Relaxed structures from a DFT study of Ru on Si's site paired with one Si vacancy in Ru2Si (Pnma)

They can include metastable forms and reference structures, such as a clean host or a free molecule. Learned potentials proposed many of the starting structures, and made any amorphous part.

A periodic cell (Ru65Si30), relaxed in r2SCAN:
95
Lattice="0 -8.0107 7.3918 0 8.0107 7.3918 -10.5297 0 7.3918" pbc="T T T"
Si -1.021 0.963 2.978
Ru -1.752 -1.009 4.183
Ru -1.755 2.962 4.169
Si -4.203 -0.999 4.425
Ru -0.069 -3.023 5.2
Ru -5.344 0.976 5.268
Ru -0.093 1.01 5.305
Ru -0.11 5.022 5.289
Ru -2.685 -3.051 5.795
Ru -2.717 0.984 5.852
Si -1.543 -5.005 6.638
Si -6.803 -1.002 6.655
Si -1.56 -0.996 6.652
Si -1.604 3.006 6.657
Ru -4.338 -1.013 6.931
Ru -4.373 3.016 6.915
Ru -0.829 -2.988 7.828
Ru -0.862 -7.005 7.853
Ru -6.141 -2.994 7.893
Ru -6.12 0.999 7.875
Ru -0.874 4.996 7.864
Ru -0.931 1.004 7.964
Si -3.691 -3.015 8.103
Si -8.934 0.995 8.11
Si -3.708 5.024 8.118
Si -3.662 1.001 8.152
Ru -2.483 -4.906 9.012
Ru -2.47 -1.107 9.026
Ru -7.81 -0.992 8.954
Ru -7.809 2.984 8.957
Ru -2.541 3.015 8.961
Ru -2.547 7.011 8.961
Ru -5.188 -5.009 9.526
Ru -10.441 -1.02 9.5
Ru -5.171 -0.985 9.528
Ru -5.178 3.001 9.538
Ru -1.149 -2.975 10.286
Si -1.098 5.015 10.338
Si -6.313 -2.998 10.379
Si -6.347 1.01 10.357
Si -6.331 5.002 10.382
Ru -3.483 -7 10.593
Ru -8.749 -3.011 10.594
Ru -3.608 -3.008 10.628
Ru -8.803 1.006 10.623
Ru -3.426 0.984 10.611
Ru -3.516 5.007 10.597
Ru -1.705 -0.811 11.498
Ru -1.69 2.901 11.479
Ru -7.025 -5.011 11.574
Ru -7.017 -0.99 11.572
Ru -7.049 3.013 11.571
Ru -7.058 6.995 11.572
Si -9.503 -5.044 11.774
Si -4.244 -5.036 11.831
Si -9.48 -0.997 11.794
Si -4.243 -0.989 11.833
Si -9.517 3.025 11.804
Si -4.17 3.006 11.827
Ru -5.325 1.028 12.631
Ru -0.125 0.98 12.639
Ru -5.355 -3.005 12.684
Ru -5.335 4.998 12.661
Ru -7.979 -7.02 13.21
Ru -7.977 -3 13.211
Ru -2.721 -2.961 13.21
Ru -7.978 1.013 13.227
Ru -2.718 1.031 13.243
Ru -7.979 5.003 13.222
Si -6.834 -5.012 14.054
Si -6.836 -1.005 14.057
Si -1.597 -0.999 14.056
Si -6.809 3.014 14.053
Ru -9.62 -5.011 14.258
Ru -9.634 -1.002 14.251
Ru -4.387 -0.987 14.303
Ru -9.678 3.013 14.284
Ru -4.36 2.994 14.329
Ru -9.653 7.008 14.279
Ru -6.158 -3.014 15.297
Ru -6.156 1.003 15.273
Si -8.935 -3.009 15.512
Si -9.014 1.012 15.527
Si -8.954 5.013 15.505
Si -3.724 0.998 15.551
Ru -7.819 -0.99 16.338
Ru -7.828 3.001 16.339
Ru -10.437 -0.935 16.844
Ru -10.427 -5.055 16.873
Ru -5.196 -1.004 16.925
Ru -10.476 3.015 16.914
Si -6.331 0.997 17.76
Ru -8.812 -3.007 17.999
Ru -8.768 0.996 17.998
Si -9.547 -1.005 19.135

A periodic cell (Ru65Si30), relaxed in r2SCAN:
95
Lattice="0 -8.0107 7.3918 0 8.0107 7.3918 -10.5297 0 7.3918" pbc="T T T"
Si -1.064 0.957 2.942
Ru -1.76 -0.997 4.185
Ru -1.751 2.951 4.167
Si -4.201 -0.998 4.421
Ru -0.053 -2.965 5.224
Ru -5.347 0.975 5.242
Ru -0.084 1.005 5.255
Ru -0.098 4.954 5.311
Ru -2.699 -2.996 5.832
Ru -2.698 0.982 5.859
Si -6.811 -1.005 6.644
Si -1.554 -5.002 6.658
Si -1.521 -0.999 6.653
Si -1.594 3.018 6.662
Ru -4.357 -0.998 6.936
Ru -4.387 3.004 6.914
Ru -0.823 -2.999 7.818
Ru -0.838 1.019 7.846
Ru -0.886 -7.012 7.865
Ru -6.168 -3.013 7.884
Ru -6.153 0.998 7.859
Ru -0.868 5.003 7.871
Si -3.723 -2.999 8.129
Si -8.931 0.991 8.084
Si -3.696 1.008 8.131
Si -3.731 5 8.146
Ru -2.49 -4.89 9.018
Ru -2.479 -1.111 9.019
Ru -7.811 -0.995 8.951
Ru -7.808 2.982 8.957
Ru -2.54 3.013 8.963
Ru -2.557 6.986 8.963
Ru -5.193 -5.005 9.53
Ru -10.438 -1.011 9.511
Ru -5.173 -1.001 9.521
Ru -5.185 3.004 9.526
Ru -1.116 -3.007 10.266
Si -1.017 1.045 10.335
Si -6.303 -2.997 10.385
Si -6.31 1.007 10.356
Si -6.336 4.999 10.382
Si -1.079 5.024 10.354
Ru -3.499 -7 10.565
Ru -8.727 -3.023 10.569
Ru -3.58 -2.996 10.647
Ru -8.755 1.001 10.628
Ru -3.479 0.992 10.579
Ru -3.519 4.999 10.614
Ru -7.022 -5.007 11.58
Ru -7.006 -0.994 11.578
Ru -1.74 -0.96 11.561
Ru -7.038 3.015 11.579
Ru -1.746 3.023 11.572
Ru -7.058 6.99 11.573
Si -9.468 -5.011 11.81
Si -4.232 -5.034 11.826
Si -9.466 -1 11.796
Si -4.23 -0.969 11.832
Si -9.503 3.021 11.805
Si -4.199 2.993 11.822
Ru -0.088 0.992 12.643
Ru -5.35 -3.008 12.685
Ru -5.351 1.024 12.657
Ru -5.34 5.01 12.667
Ru -7.985 -7.022 13.164
Ru -7.979 -2.988 13.213
Ru -2.735 -3.006 13.248
Ru -8.022 1.006 13.223
Ru -2.714 1.027 13.226
Ru -7.986 4.995 13.225
Si -6.844 -5.011 14.045
Si -6.861 -0.975 14.073
Si -1.608 -1.006 14.064
Si -6.845 2.981 14.071
Ru -9.625 -5.011 14.268
Ru -4.393 -1.006 14.304
Ru -9.555 -0.887 14.343
Ru -4.364 3.007 14.328
Ru -9.666 7.006 14.29
Ru -9.611 2.887 14.378
Ru -6.181 -2.999 15.288
Ru -6.116 1.003 15.262
Si -8.934 -3.01 15.506
Si -3.682 0.995 15.51
Si -8.96 5.006 15.498
Ru -7.838 -0.958 16.327
Ru -7.854 2.961 16.321
Ru -10.416 -5.093 16.875
Ru -5.203 -1.006 16.926
Ru -10.403 -0.93 16.857
Ru -10.432 3.031 16.906
Si -6.399 0.997 17.717
Ru -8.828 0.999 17.937
Ru -8.811 -2.996 17.977
Si -9.512 -1.032 19.2

A periodic cell (Ru65Si30), relaxed in r2SCAN:
95
Lattice="0 -8.0107 7.3918 0 8.0107 7.3918 -10.5297 0 7.3918" pbc="T T T"
Si -1.038 0.982 2.997
Ru -1.773 -1.008 4.194
Ru -1.796 2.97 4.199
Si -4.197 -0.995 4.42
Ru -0.086 -2.988 5.245
Ru -5.344 0.971 5.265
Ru -0.095 0.998 5.291
Ru -0.117 4.949 5.316
Ru -2.704 -3.008 5.827
Ru -2.714 0.975 5.848
Si -1.576 -4.987 6.677
Si -6.759 -1.003 6.652
Si -1.587 -1.009 6.698
Si -1.604 2.991 6.682
Ru -4.361 3.041 6.877
Ru -4.331 -0.998 6.959
Ru -0.924 -6.979 7.918
Ru -6.138 -3.014 7.855
Ru -0.829 -2.99 7.882
Ru -6.14 1.017 7.852
Ru -0.878 0.998 7.909
Ru -0.917 4.989 7.872
Si -3.694 -3.008 8.11
Si -8.995 0.98 8.109
Si -3.704 1.028 8.112
Si -3.686 5.023 8.113
Ru -7.819 -0.991 8.921
Ru -7.832 2.964 8.938
Ru -2.515 -4.907 9.017
Ru -2.561 3.013 8.969
Ru -2.537 6.997 8.963
Ru -2.47 -1.057 9.054
Ru -5.194 -5.007 9.492
Ru -5.182 -0.987 9.544
Ru -5.197 2.984 9.503
Ru -10.453 -1.018 9.553
Si -6.292 4.98 10.348
Si -6.338 -3.011 10.354
Ru -1.176 -2.909 10.398
Si -6.353 1.016 10.356
Si -1.062 4.996 10.36
Si -1.081 0.881 10.463
Ru -3.495 -6.999 10.578
Ru -8.769 -2.991 10.587
Ru -3.641 -3.01 10.596
Ru -8.803 0.997 10.596
Ru -3.497 0.998 10.572
Ru -3.517 5.003 10.604
Ru -7.046 -0.995 11.54
Ru -6.941 7 11.534
Ru -7.012 -5.02 11.587
Ru -7.042 3.025 11.586
Ru -1.765 2.993 11.563
Si -9.472 -4.956 11.807
Si -4.288 -5.041 11.796
Si -9.479 -0.992 11.833
Si -4.057 -0.984 11.839
Si -9.497 2.971 11.811
Si -4.229 3.004 11.794
Ru -5.338 0.998 12.626
Ru -5.359 -2.982 12.65
Ru -0.109 1.066 12.696
Ru -5.342 5.014 12.655
Ru -2.716 -2.95 13.149
Ru -8.019 -7.11 13.175
Ru -7.985 -2.991 13.205
Ru -7.977 0.998 13.201
Ru -2.704 0.974 13.173
Ru -8.029 5.118 13.176
Si -6.824 -4.993 14.05
Si -6.797 -1.004 14.007
Si -1.63 -0.991 14.024
Si -6.793 2.996 14.04
Ru -9.636 -5.024 14.273
Ru -9.643 -0.989 14.313
Ru -4.365 -0.999 14.274
Ru -9.65 3.023 14.287
Ru -4.334 2.976 14.29
Ru -9.764 7.011 14.293
Ru -6.157 -3.004 15.279
Ru -6.144 0.996 15.258
Si -8.909 -3.009 15.505
Si -8.928 1.02 15.498
Si -3.678 0.986 15.504
Si -8.995 5.031 15.51
Ru -7.779 -0.985 16.316
Ru -7.825 3.042 16.319
Ru -10.468 -4.984 16.923
Ru -10.392 -0.954 16.899
Ru -5.171 -1.003 16.895
Ru -10.469 2.971 16.924
Si -6.288 1.019 17.736
Ru -8.805 -3.058 18.009
Ru -8.765 1.065 18.01
Ru -9.371 -0.995 19.272

A periodic cell (Ru65Si30), relaxed in r2SCAN:
95
Lattice="0 -8.0107 7.3918 0 8.0107 7.3918 -10.5297 0 7.3918" pbc="T T T"
Si -1.037 0.955 2.958
Ru -1.735 -1.012 4.161
Ru -1.743 2.96 4.168
Si -4.176 -0.995 4.444
Ru -0.074 -3.01 5.205
Ru -5.351 0.972 5.262
Ru -0.08 1.011 5.263
Ru -0.083 5.02 5.26
Ru -2.709 -3.002 5.829
Ru -2.713 0.973 5.832
Si -6.835 -1.009 6.631
Si -1.558 -1.006 6.647
Si -1.549 -5.001 6.662
Si -1.6 2.993 6.674
Ru -4.374 -0.999 6.942
Ru -4.388 2.996 6.908
Ru -0.831 -3.015 7.823
Ru -0.876 -7.005 7.881
Ru -6.167 -3.017 7.885
Ru -6.157 1.012 7.876
Ru -0.898 0.998 7.889
Ru -0.859 4.999 7.853
Si -3.718 -3.002 8.132
Si -8.943 0.987 8.105
Si -3.698 1.006 8.124
Si -3.725 5.002 8.14
Ru -7.802 -0.994 8.939
Ru -2.545 6.995 8.943
Ru -2.501 -4.913 9.018
Ru -2.473 -1.107 9.014
Ru -7.83 3.025 8.974
Ru -2.555 3.022 8.969
Ru -5.187 -5.013 9.531
Ru -10.425 -1.022 9.463
Ru -5.175 -1.001 9.523
Ru -5.196 3.009 9.53
Ru -1.122 -2.986 10.273
Si -1.078 5.011 10.32
Si -6.305 -3.008 10.382
Si -6.319 1.008 10.369
Si -1.027 1.025 10.384
Si -6.342 5.001 10.376
Ru -3.49 -7.004 10.579
Ru -8.74 -3.005 10.587
Ru -3.585 -3.007 10.644
Ru -8.781 1.002 10.603
Ru -3.491 0.995 10.576
Ru -3.52 5.008 10.617
Ru -7.135 6.992 11.548
Ru -7.02 -5.017 11.585
Ru -7.017 -0.994 11.559
Ru -1.788 -0.952 11.564
Ru -7.042 3.013 11.58
Ru -1.751 3.011 11.57
Si -9.455 -5.01 11.793
Si -4.231 -5.039 11.829
Si -9.483 -0.999 11.794
Si -4.248 -0.978 11.831
Si -9.486 3.026 11.791
Si -4.202 3.004 11.818
Ru -0.049 0.967 12.637
Ru -5.352 -3.012 12.686
Ru -5.334 1.028 12.66
Ru -5.357 5.017 12.661
Ru -7.983 -7.021 13.204
Ru -7.987 -2.991 13.21
Ru -2.722 -3.006 13.247
Ru -7.974 0.999 13.206
Ru -2.698 1.033 13.234
Ru -7.997 4.999 13.217
Si -6.817 -1 14.025
Si -1.523 -0.999 14.022
Si -6.845 -4.989 14.071
Si -6.821 2.989 14.066
Ru -9.611 7.001 14.209
Ru -9.633 -5.032 14.256
Ru -9.65 -0.995 14.299
Ru -4.378 -1.003 14.302
Ru -9.671 3.017 14.28
Ru -4.367 3.014 14.321
Ru -6.169 -2.988 15.293
Ru -6.142 0.99 15.275
Si -8.924 -3.004 15.515
Si -8.951 1.011 15.488
Si -3.695 1 15.512
Si -8.939 5.006 15.512
Ru -7.809 -0.982 16.342
Ru -7.831 2.96 16.364
Ru -10.424 -5.064 16.88
Ru -10.379 -0.927 16.927
Ru -10.444 3.013 16.904
Ru -5.21 -1.002 16.959
Si -6.348 0.999 17.76
Ru -8.854 -2.897 18.066
Ru -8.839 0.905 18.064
